Relaxed structures: amorphous Sn0.8Si0.2O2 on 4H-SiC

The learned potential PET-MAD made the insulator by melting and quenching. DFT then relaxed each cell, the stacks only partly.

A periodic stack with two interfaces, and hydrogen caps where the channel is cut (C120H24O82Si127Sn28), relaxed in r2SCAN:
381
Lattice="9.2284 5.328 0 -9.2284 5.328 0 0 0 46.9589" pbc="T T T"
Si 0.018 5.329 0.026
Si 3.096 5.314 0.005
Si 6.146 5.321 0.011
Si -4.599 7.97 -0.004
Si 1.565 8.008 0.023
Si -0.003 10.646 0.031
Si -1.528 2.647 0.052
Si -1.551 7.982 0.072
C -3.052 1.769 0.65
C 0.002 1.774 0.639
C -4.617 4.435 0.564
C -1.539 4.44 0.587
C 1.542 4.431 0.612
C 4.616 4.419 0.634
C -6.157 7.068 0.557
C 0.021 7.101 0.626
C 3.101 7.107 0.594
C -1.542 9.758 0.634
C -3.077 7.088 0.655
C 1.525 9.754 0.661
Si -3.072 1.774 2.521
Si 0 1.775 2.52
Si -4.617 4.441 2.482
Si -1.54 4.439 2.51
Si 1.539 4.437 2.508
Si 4.614 4.434 2.512
Si 7.688 4.44 2.519
Si -6.154 7.094 2.481
Si -3.081 7.099 2.526
Si 0.009 7.104 2.522
Si 3.082 7.107 2.498
Si 1.538 9.765 2.524
C -1.538 0.888 3.142
C 1.538 0.888 3.142
C -6.152 3.552 3.142
C -3.076 3.552 3.142
C 0 3.552 3.142
C 3.076 3.552 3.142
C 6.152 3.552 3.142
C -4.614 6.216 3.142
C -1.538 6.216 3.142
C 1.538 6.216 3.142
C 4.614 6.216 3.142
C 0 8.88 3.142
Si -1.538 0.888 5.036
Si 1.538 0.888 5.036
Si -6.152 3.552 5.036
Si -3.076 3.552 5.036
Si 0 3.552 5.036
Si 3.076 3.552 5.036
Si 6.152 3.552 5.036
Si -4.614 6.216 5.036
Si -1.538 6.216 5.036
Si 1.538 6.216 5.036
Si 4.614 6.216 5.036
Si 0 8.88 5.036
C -3.076 1.776 5.666
C 0 1.776 5.666
C 3.076 1.776 5.666
C -7.69 4.44 5.666
C -4.614 4.44 5.666
C -1.538 4.44 5.666
C 1.538 4.44 5.666
C 4.614 4.44 5.666
C 7.69 4.44 5.666
C -3.076 7.104 5.666
C 0 7.104 5.666
C 3.076 7.104 5.666
Si -3.076 1.776 7.554
Si 0 1.776 7.554
Si 3.076 1.776 7.554
Si -7.69 4.44 7.554
Si -4.614 4.44 7.554
Si -1.538 4.44 7.554
Si 1.538 4.44 7.554
Si 4.614 4.44 7.554
Si 7.69 4.44 7.554
Si -3.076 7.104 7.554
Si 0 7.104 7.554
Si 3.076 7.104 7.554
C 0 0 8.178
C -4.614 2.664 8.178
C -1.538 2.664 8.178
C 1.538 2.664 8.178
C 4.614 2.664 8.178
C -6.152 5.328 8.178
C -3.076 5.328 8.178
C 0 5.328 8.178
C 3.076 5.328 8.178
C 6.152 5.328 8.178
C -1.538 7.992 8.178
C 1.538 7.992 8.178
Si 0 0 10.071
Si -4.614 2.664 10.071
Si -1.538 2.664 10.071
Si 1.538 2.664 10.071
Si 4.614 2.664 10.071
Si -6.152 5.328 10.071
Si -3.076 5.328 10.071
Si 0 5.328 10.071
Si 3.076 5.328 10.071
Si 6.152 5.328 10.071
Si -1.538 7.992 10.071
Si 1.538 7.992 10.071
C -3.076 1.776 10.702
C 0 1.776 10.702
C 3.076 1.776 10.702
C -7.69 4.44 10.702
C -4.614 4.44 10.702
C -1.538 4.44 10.702
C 1.538 4.44 10.702
C 4.614 4.44 10.702
C 7.69 4.44 10.702
C -3.076 7.104 10.702
C 0 7.104 10.702
C 3.076 7.104 10.702
H -3.076 1.776 11.772
H 0 1.776 11.772
H 3.076 1.776 11.772
H -7.69 4.44 11.772
H -4.614 4.44 11.772
H -1.538 4.44 11.772
H 1.538 4.44 11.772
H 4.614 4.44 11.772
H 7.69 4.44 11.772
H -3.076 7.104 11.772
H 0 7.104 11.772
H 3.076 7.104 11.772
H -3.076 1.776 15.632
H 0 1.776 15.632
H 3.076 1.776 15.632
H -7.69 4.44 15.632
H -4.614 4.44 15.632
H -1.538 4.44 15.632
H 1.538 4.44 15.632
H 4.614 4.44 15.632
H 7.69 4.44 15.632
H -3.076 7.104 15.632
H 0 7.104 15.632
H 3.076 7.104 15.632
C -3.076 1.776 16.702
C 0 1.776 16.702
C 3.076 1.776 16.702
C -7.69 4.44 16.702
C -4.614 4.44 16.702
C -1.538 4.44 16.702
C 1.538 4.44 16.702
C 4.614 4.44 16.702
C 7.69 4.44 16.702
C -3.076 7.104 16.702
C 0 7.104 16.702
C 3.076 7.104 16.702
Si 0 0 17.333
Si -4.614 2.664 17.333
Si -1.538 2.664 17.333
Si 1.538 2.664 17.333
Si 4.614 2.664 17.333
Si -6.152 5.328 17.333
Si -3.076 5.328 17.333
Si 0 5.328 17.333
Si 3.076 5.328 17.333
Si 6.152 5.328 17.333
Si -1.538 7.992 17.333
Si 1.538 7.992 17.333
C 0 0 19.227
C -4.614 2.664 19.227
C -1.538 2.664 19.227
C 1.538 2.664 19.227
C 4.614 2.664 19.227
C -6.152 5.328 19.227
C -3.076 5.328 19.227
C 0 5.328 19.227
C 3.076 5.328 19.227
C 6.152 5.328 19.227
C -1.538 7.992 19.227
C 1.538 7.992 19.227
Si -3.076 1.776 19.85
Si 0 1.776 19.85
Si 3.076 1.776 19.85
Si -7.69 4.44 19.85
Si -4.614 4.44 19.85
Si -1.538 4.44 19.85
Si 1.538 4.44 19.85
Si 4.614 4.44 19.85
Si 7.69 4.44 19.85
Si -3.076 7.104 19.85
Si 0 7.104 19.85
Si 3.076 7.104 19.85
C -3.076 1.776 21.738
C 0 1.776 21.738
C 3.076 1.776 21.738
C -7.69 4.44 21.738
C -4.614 4.44 21.738
C -1.538 4.44 21.738
C 1.538 4.44 21.738
C 4.614 4.44 21.738
C 7.69 4.44 21.738
C -3.076 7.104 21.738
C 0 7.104 21.738
C 3.076 7.104 21.738
Si -1.538 0.888 22.369
Si 1.538 0.888 22.369
Si -6.152 3.552 22.369
Si -3.076 3.552 22.369
Si 0 3.552 22.369
Si 3.076 3.552 22.369
Si 6.152 3.552 22.369
Si -4.614 6.216 22.369
Si -1.538 6.216 22.369
Si 1.538 6.216 22.369
Si 4.614 6.216 22.369
Si 0 8.88 22.369
C -1.538 0.888 24.262
C 1.538 0.888 24.262
C -6.152 3.552 24.262
C -3.076 3.552 24.262
C 0 3.552 24.262
C 3.076 3.552 24.262
C 6.152 3.552 24.262
C -4.614 6.216 24.262
C -1.538 6.216 24.262
C 1.538 6.216 24.262
C 4.614 6.216 24.262
C 0 8.88 24.262
Si -3.077 1.777 24.894
Si 0.005 1.78 24.878
Si 3.072 1.774 24.893
Si -4.612 4.436 24.884
Si -1.537 4.442 24.886
Si 1.538 4.44 24.88
Si 4.61 4.441 24.9
Si 7.686 4.441 24.92
Si -3.079 7.106 24.916
Si -0.002 7.104 24.904
Si 3.075 7.101 24.886
Si 1.54 9.764 24.881
C -3.08 1.783 26.786
C 0.011 1.793 26.756
C 3.064 1.773 26.786
C -7.684 4.436 26.759
C -4.608 4.43 26.764
C -1.537 4.446 26.775
C 1.53 4.446 26.769
C 4.594 4.447 26.791
C 7.684 4.454 26.84
C -3.087 7.107 26.829
C -0.007 7.108 26.818
C 3.066 7.104 26.778
Si 0.025 0.023 27.367
Si -1.534 2.66 27.376
Si 1.543 2.674 27.388
Si 4.59 2.671 27.432
Si -6.139 5.32 27.384
Si -3.081 5.314 27.397
Si -0.009 5.326 27.387
Si 3.052 5.334 27.392
Si 1.533 8.006 27.386
Si 4.611 7.987 27.394
Si 6.123 5.344 27.45
Si -1.551 8 27.494
O 0.275 0.164 28.957
O -1.481 2.636 28.999
O 4.477 2.695 29.046
O -3.047 5.152 29.018
O -6.059 5.284 29.004
O 1.537 2.827 29.081
O 0.051 5.254 29.077
O 2.941 5.345 29.102
O 5.997 5.394 29.059
O -1.5 7.941 29.091
O 4.508 7.94 29.054
O 1.596 8.017 29.067
Sn -0.239 3.453 30.248
Sn 3.139 3.375 30.319
Sn -6.09 3.777 30.259
Sn 4.845 6.248 30.423
Sn 1.379 6.348 30.353
Si 0.198 0.168 30.546
Si -3.136 5.197 30.609
O 8.157 4.725 31.032
O -3.129 6.729 31.104
O 3.063 7.253 31.145
Sn -1.563 8.158 31.07
O 0.29 1.702 31.197
O -7.608 4.888 31.213
O -4.404 4.384 31.276
O -1.852 4.354 31.294
O 1.267 4.406 31.337
O 4.287 4.576 31.37
O -3.06 1.877 31.45
O -0.01 7.031 31.504
O 3.347 1.979 31.794
O -2.483 8.63 32.742
Sn -7.47 6.307 32.832
Sn -2.936 3.202 32.856
Sn -4.109 7.615 32.892
O -3.659 5.786 33.642
O 0.098 0.237 33.65
Sn 0.79 4.362 33.742
O -6.236 5.108 33.734
O -1.05 3.393 33.753
O 1.613 2.626 33.89
O 1.532 6.139 34.067
O 6.393 6.883 34.111
O -4.308 3.502 34.423
Si -4.845 5.072 34.516
O 4.463 3.022 34.601
Sn -0.917 1.42 34.764
O 0.782 4.418 35.806
Sn 5.37 7.285 35.873
O -4.946 5.639 36.014
Sn 1.845 6.157 36.113
O 3.798 6.204 36.14
O 0.238 1.684 36.407
O 7.062 6.265 36.402
Sn -4.66 7.555 36.375
O 1.164 7.869 36.769
O -3.62 3.371 37.205
O 3.109 2.94 37.407
Sn 1.211 3.169 37.364
O -3 7.759 37.356
O -0.693 9.616 37.682
Sn -0.883 0.875 38.016
Si 0.425 8.521 38.048
O 1.554 5.2 38.07
O -0.578 3.544 38.336
O 1.015 1.182 38.809
O -0.461 7.307 38.771
Sn -2.786 3.423 38.964
Sn -0.157 5.372 39.096
O 1.484 9.192 39.095
O -2.2 1.557 39.295
O -2.212 5.415 39.279
Sn -2.671 7.482 39.267
O -4.551 7.517 39.814
Si -7.849 5.3 39.888
O -4.217 3.487 40.313
O -1.935 8.603 40.647
O -6.438 5.511 40.684
O -9.165 5.313 40.819
O 0.094 5.003 40.973
O 1.832 2.959 41.27
Sn -5.695 7.247 41.348
Si 0.995 4.135 41.971
Sn -4.636 4.122 42.065
Sn -1.155 9.75 42.051
O -4.317 6.061 42.492
O 1.88 5.206 42.809
O 4.782 6.191 42.813
O 4.158 3.083 42.868
O -1.401 0.922 43.098
O -2.98 3.433 43.062
O -0.08 3.445 43.07
O 3.045 8.896 43.072
O -7.582 5.847 43.22
O -1.485 6.296 43.189
O 0.472 8.893 43.199
O -2.475 9.018 43.273
Sn 3.648 4.832 43.599
Sn -3.338 7.366 43.849
Si -7.267 4.399 43.977
Sn 0.254 1.605 44.103
Sn -1.582 4.474 44.099
Sn 6.097 6.901 44.082
Sn -0.042 7.277 44.264
O -4.383 2.598 45.3
O -1.493 2.685 45.275
O 1.424 2.679 45.302
O -6.387 4.995 45.283
O -3.005 5.428 45.252
O -0.07 5.42 45.286
O -4.518 7.952 45.329
O 1.495 8.103 45.293
O 0.046 0.036 45.369
O 3.04 5.323 45.354
O 6.09 5.371 45.355
O -1.575 7.853 45.398
Si -4.565 2.644 46.901
Si 1.534 2.651 46.924
Si -6.196 5.262 46.885
Si -3.09 5.344 46.929

A periodic stack with two interfaces, and hydrogen caps where the channel is cut (C120H24O82Si127Sn28), relaxed in r2SCAN:
381
Lattice="9.2284 5.328 0 -9.2284 5.328 0 0 0 46.3057" pbc="T T T"
Si -3.07 5.322 0.032
Si 1.518 7.996 -0.002
Si -4.664 2.695 0.097
C 1.581 4.433 0.511
C -0.028 1.774 0.615
C 3.043 1.77 0.6
C -1.537 4.423 0.647
C 4.616 4.389 0.61
C -3.08 7.085 0.641
C -0.002 7.084 0.642
C 6.107 7.075 0.646
C -1.528 9.749 0.578
C 1.519 9.768 0.626
C -4.626 4.466 0.668
C 3.06 7.08 0.651
Si -0.001 1.782 2.487
Si 3.068 1.782 2.486
Si -7.696 4.448 2.498
Si -1.536 4.442 2.51
Si 1.551 4.442 2.452
Si 4.611 4.434 2.49
Si -4.616 4.455 2.529
Si -3.076 7.107 2.507
Si -0.002 7.106 2.504
Si 3.07 7.098 2.514
Si 6.147 7.101 2.515
Si -1.531 9.769 2.48
C -1.538 0.888 3.142
C 1.538 0.888 3.142
C -6.152 3.552 3.142
C -3.076 3.552 3.142
C 0 3.552 3.142
C 3.076 3.552 3.142
C 6.152 3.552 3.142
C -4.614 6.216 3.142
C -1.538 6.216 3.142
C 1.538 6.216 3.142
C 4.614 6.216 3.142
C 0 8.88 3.142
Si -1.538 0.888 5.036
Si 1.538 0.888 5.036
Si -6.152 3.552 5.036
Si -3.076 3.552 5.036
Si 0 3.552 5.036
Si 3.076 3.552 5.036
Si 6.152 3.552 5.036
Si -4.614 6.216 5.036
Si -1.538 6.216 5.036
Si 1.538 6.216 5.036
Si 4.614 6.216 5.036
Si 0 8.88 5.036
C -3.076 1.776 5.666
C 0 1.776 5.666
C 3.076 1.776 5.666
C -7.69 4.44 5.666
C -4.614 4.44 5.666
C -1.538 4.44 5.666
C 1.538 4.44 5.666
C 4.614 4.44 5.666
C 7.69 4.44 5.666
C -3.076 7.104 5.666
C 0 7.104 5.666
C 3.076 7.104 5.666
Si -3.076 1.776 7.554
Si 0 1.776 7.554
Si 3.076 1.776 7.554
Si -7.69 4.44 7.554
Si -4.614 4.44 7.554
Si -1.538 4.44 7.554
Si 1.538 4.44 7.554
Si 4.614 4.44 7.554
Si 7.69 4.44 7.554
Si -3.076 7.104 7.554
Si 0 7.104 7.554
Si 3.076 7.104 7.554
C 0 0 8.178
C -4.614 2.664 8.178
C -1.538 2.664 8.178
C 1.538 2.664 8.178
C 4.614 2.664 8.178
C -6.152 5.328 8.178
C -3.076 5.328 8.178
C 0 5.328 8.178
C 3.076 5.328 8.178
C 6.152 5.328 8.178
C -1.538 7.992 8.178
C 1.538 7.992 8.178
Si 0 0 10.071
Si -4.614 2.664 10.071
Si -1.538 2.664 10.071
Si 1.538 2.664 10.071
Si 4.614 2.664 10.071
Si -6.152 5.328 10.071
Si -3.076 5.328 10.071
Si 0 5.328 10.071
Si 3.076 5.328 10.071
Si 6.152 5.328 10.071
Si -1.538 7.992 10.071
Si 1.538 7.992 10.071
C -3.076 1.776 10.702
C 0 1.776 10.702
C 3.076 1.776 10.702
C -7.69 4.44 10.702
C -4.614 4.44 10.702
C -1.538 4.44 10.702
C 1.538 4.44 10.702
C 4.614 4.44 10.702
C 7.69 4.44 10.702
C -3.076 7.104 10.702
C 0 7.104 10.702
C 3.076 7.104 10.702
H -3.076 1.776 11.772
H 0 1.776 11.772
H 3.076 1.776 11.772
H -7.69 4.44 11.772
H -4.614 4.44 11.772
H -1.538 4.44 11.772
H 1.538 4.44 11.772
H 4.614 4.44 11.772
H 7.69 4.44 11.772
H -3.076 7.104 11.772
H 0 7.104 11.772
H 3.076 7.104 11.772
H -3.076 1.776 15.632
H 0 1.776 15.632
H 3.076 1.776 15.632
H -7.69 4.44 15.632
H -4.614 4.44 15.632
H -1.538 4.44 15.632
H 1.538 4.44 15.632
H 4.614 4.44 15.632
H 7.69 4.44 15.632
H -3.076 7.104 15.632
H 0 7.104 15.632
H 3.076 7.104 15.632
C -3.076 1.776 16.702
C 0 1.776 16.702
C 3.076 1.776 16.702
C -7.69 4.44 16.702
C -4.614 4.44 16.702
C -1.538 4.44 16.702
C 1.538 4.44 16.702
C 4.614 4.44 16.702
C 7.69 4.44 16.702
C -3.076 7.104 16.702
C 0 7.104 16.702
C 3.076 7.104 16.702
Si 0 0 17.333
Si -4.614 2.664 17.333
Si -1.538 2.664 17.333
Si 1.538 2.664 17.333
Si 4.614 2.664 17.333
Si -6.152 5.328 17.333
Si -3.076 5.328 17.333
Si 0 5.328 17.333
Si 3.076 5.328 17.333
Si 6.152 5.328 17.333
Si -1.538 7.992 17.333
Si 1.538 7.992 17.333
C 0 0 19.227
C -4.614 2.664 19.227
C -1.538 2.664 19.227
C 1.538 2.664 19.227
C 4.614 2.664 19.227
C -6.152 5.328 19.227
C -3.076 5.328 19.227
C 0 5.328 19.227
C 3.076 5.328 19.227
C 6.152 5.328 19.227
C -1.538 7.992 19.227
C 1.538 7.992 19.227
Si -3.076 1.776 19.85
Si 0 1.776 19.85
Si 3.076 1.776 19.85
Si -7.69 4.44 19.85
Si -4.614 4.44 19.85
Si -1.538 4.44 19.85
Si 1.538 4.44 19.85
Si 4.614 4.44 19.85
Si 7.69 4.44 19.85
Si -3.076 7.104 19.85
Si 0 7.104 19.85
Si 3.076 7.104 19.85
C -3.076 1.776 21.738
C 0 1.776 21.738
C 3.076 1.776 21.738
C -7.69 4.44 21.738
C -4.614 4.44 21.738
C -1.538 4.44 21.738
C 1.538 4.44 21.738
C 4.614 4.44 21.738
C 7.69 4.44 21.738
C -3.076 7.104 21.738
C 0 7.104 21.738
C 3.076 7.104 21.738
Si -1.538 0.888 22.369
Si 1.538 0.888 22.369
Si -6.152 3.552 22.369
Si -3.076 3.552 22.369
Si 0 3.552 22.369
Si 3.076 3.552 22.369
Si 6.152 3.552 22.369
Si -4.614 6.216 22.369
Si -1.538 6.216 22.369
Si 1.538 6.216 22.369
Si 4.614 6.216 22.369
Si 0 8.88 22.369
C -1.538 0.888 24.262
C 1.538 0.888 24.262
C -6.152 3.552 24.262
C -3.076 3.552 24.262
C 0 3.552 24.262
C 3.076 3.552 24.262
C 6.152 3.552 24.262
C -4.614 6.216 24.262
C -1.538 6.216 24.262
C 1.538 6.216 24.262
C 4.614 6.216 24.262
C 0 8.88 24.262
Si -3.081 1.779 24.895
Si 0.003 1.78 24.897
Si 3.08 1.778 24.909
Si -4.607 4.445 24.905
Si -1.538 4.446 24.89
Si 1.541 4.437 24.902
Si 4.617 4.437 24.911
Si 7.687 4.445 24.899
Si -7.691 4.453 24.921
Si -3.073 7.108 24.894
Si 0.008 7.108 24.9
Si 3.071 7.106 24.894
C -0.001 1.787 26.762
C 1.554 4.416 26.788
C 4.621 4.427 26.812
C -7.688 4.476 26.828
C -4.585 4.45 26.808
C -1.527 4.453 26.765
C 7.682 4.453 26.787
C -6.129 7.105 26.788
C -3.05 7.11 26.758
C 0.028 7.108 26.774
C 3.065 7.105 26.757
C 6.138 7.109 26.778
Si -0.03 0.038 27.444
Si 1.549 2.64 27.444
Si -1.537 2.692 27.389
Si 0.033 5.32 27.383
Si 3.068 5.33 27.412
Si 6.143 5.337 27.399
Si -6.117 5.353 27.43
Si -3.032 5.357 27.414
Si -1.511 8.01 27.396
Si 4.586 8 27.4
Si -4.58 7.973 27.469
Si 1.549 8.024 27.452
O 1.554 2.56 29.048
O -1.603 2.708 28.996
O 0.053 5.277 29.007
O 3.09 5.335 29.029
O -1.434 8.02 29.013
O 4.414 7.98 29.043
O -0.194 0.129 29.065
O -5.952 5.352 29.086
O 6.104 5.45 29.095
O -2.895 5.48 29.086
O -4.488 7.85 29.073
O 1.576 8.109 29.064
Sn -1.567 1.104 30.135
Sn -1.138 6.389 30.06
Sn 4.422 6.248 30.159
Sn -6.466 3.736 30.392
Sn -4.279 6.349 30.423
Sn 1.754 1.619 30.751
O 6.021 7.112 31.145
O -7.694 5.016 31.195
O -4.599 4.417 31.252
O 2.962 7.227 31.312
O -0.22 1.773 31.4
O -2.506 6.84 31.459
O -5.685 7.071 31.546
O 4.041 4.857 31.579
O 0.208 6.476 31.576
O 1.52 3.538 31.818
O -1.683 4.454 32.111
Sn 1.958 5.475 32.094
Sn -3.337 3.355 32.435
O 6.948 5.178 32.76
Sn -0.116 3.157 32.943
Sn -1.116 6.293 33.202
Sn 5.027 4.947 33.332
O -6.598 4.099 33.531
O 0.357 4.949 33.731
O -1.807 2.585 33.804
O 3.02 5.806 33.774
O 4.871 7.725 33.778
O 0.513 1.256 33.985
O 4.801 3.127 33.996
O 0.185 7.663 34.057
Sn 7.749 6.028 34.43
Sn 3 7.73 34.397
O -2.534 6.596 34.531
Sn -7.044 5.617 34.768
O -5.078 6.033 34.857
Si -3.996 7.219 34.927
O 5.766 5.602 35.109
O -1.322 9.448 35.344
Si -0.015 8.467 35.453
O 1.332 9.348 35.8
O 2.49 4.18 36.139
O 2.048 1.48 36.315
O 2.909 6.996 36.278
O -1.405 1.213 36.451
O -3.851 7.917 36.52
Sn 6.289 4.523 36.709
O -0.147 7.446 36.706
Si 3.114 5.465 36.937
Si 1.859 2.902 36.968
O 0.284 3.193 37.261
O -2.347 3.529 37.419
Si -1.156 2.444 37.473
O 4.576 5.157 37.518
Sn 1.263 7.619 38.03
O 2.047 5.736 38.159
O -1.776 9.574 38.224
O 2.713 2.883 38.388
O -4.899 5.429 38.367
Sn -4.64 7.392 38.495
Sn -3.176 4.581 38.879
O -2.726 6.699 38.92
O -1.036 1.805 39.04
O 1.765 9.06 39.232
O 0.381 6.857 39.691
Sn 1.613 4.558 39.93
O -1.306 4.867 39.86
Sn 7.762 5.307 39.862
O 4.939 3.11 40.147
O -3.268 3.17 40.281
O 5.961 5.571 40.443
O 3.356 5.254 40.466
Sn -1.561 6.897 40.509
Sn -1.353 3.121 40.849
O -0.892 8.971 40.765
Si 4.748 4.577 40.852
Sn 1.079 8.345 41.05
O -0.458 1.47 41.622
O 2.584 7.554 42.002
O -0.287 6.803 42.063
O -2.96 6.699 42.212
O 2.744 1.667 42.27
O -7.838 4.575 42.376
O 4.79 4.351 42.483
O -1.693 4.163 42.552
O -4.718 4.472 42.675
O 5.318 6.868 42.835
Sn 1.002 1.108 43.144
Sn -4.801 6.49 43.133
Sn -3.228 3.282 43.499
Sn -1.422 6.147 43.537
Sn 2.827 8.856 43.456
Si 4.895 5.512 43.61
O 0.018 0.101 44.597
O 1.386 2.542 44.559
O -6.213 5.33 44.647
O 3.525 5.493 44.578
O -4.601 7.782 44.636
O -1.779 2.596 44.707
O 6.094 5.201 44.68
O -3.052 5.266 44.671
O -0.049 5.296 44.667
O -1.564 7.805 44.656
O 1.555 7.99 44.708
O -4.801 2.881 44.791
Si -0.003 0.031 46.2
Si 1.494 2.651 46.161
Si 3.156 5.355 46.179
Si -4.618 7.943 46.24
Si -1.537 7.969 46.247
Si -1.581 2.657 46.292
Si -6.181 5.338 46.297
Si 0.005 5.325 46.266
Si 6.152 5.3 46.288
